Relaxed crystal structures

CsSnAsTe (Pmn21), relaxed in r2SCAN+rVV10:
{"group": "Pmn2_1", "cell": {"a": 4.326, "b": 12.046, "c": 6}, "sites": [["Cs", "2a", 0, 0.6191, 0.742], ["Sn", "2a", 0, 0.0912, -0.1147], ["As", "2a", 0, 0.9087, 0.651], ["Te", "2a", 0, 0.3044, 0.7331]]}

CsCdGa3Sn4Te4 (P-3m1), relaxed in r2SCAN+rVV10:
{"group": "P-3m1", "cell": {"a": 8.768, "c": 14.468}, "sites": [["Cs", "2d", "1/3", "2/3", 0.4968], ["Cd", "2d", "1/3", "2/3", 0.2122], ["Ga", "6i", 0.837, 0.163, 0.2224], ["Sn", "2d", "1/3", "2/3", 0.0246], ["Sn", "6i", 0.8356, 0.1644, 0.0409], ["Te", "2c", 0, 0, 0.31], ["Te", "6i", 0.506, 0.494, 0.2972]]}

CsCuCd2Ga6Sn8Te8 (R-3m), relaxed in r2SCAN+rVV10:
{"group": "R-3m", "cell": {"a": 8.672, "c": 43.874}, "sites": [["Cs", "3b", 0, 0, 0.5], ["Cu", "3a", 0, 0, 0], ["Cd", "6c", 0, 0, 0.4095], ["Ga", "18h", 0.8334, 0.1666, 0.0745], ["Sn", "6c", 0, 0, 0.3477], ["Sn", "18h", 0.8291, 0.1709, 0.0144], ["Te", "6c", 0, 0, 0.1009], ["Te", "18h", 0.5087, 0.4913, 0.1012]]}

CsCdAl3Sn2Ge6Te4 (R-3m), relaxed in r2SCAN+rVV10:
{"group": "R-3m", "cell": {"a": 8.394, "c": 53.509}, "sites": [["Cs", "6c", 0, 0, 0.831], ["Cd", "6c", 0, 0, 0.7554], ["Al", "18h", 0.1692, 0.8308, 0.0862], ["Ge", "18h", 0.4965, 0.5035, 0.0231], ["Ge", "18h", 0.1758, 0.8242, 0.0396], ["Sn", "6c", 0, 0, 0.0261], ["Sn", "6c", 0, 0, 0.706], ["Te", "6c", 0, 0, 0.4441], ["Te", "18h", 0.8438, 0.1562, 0.11]]}
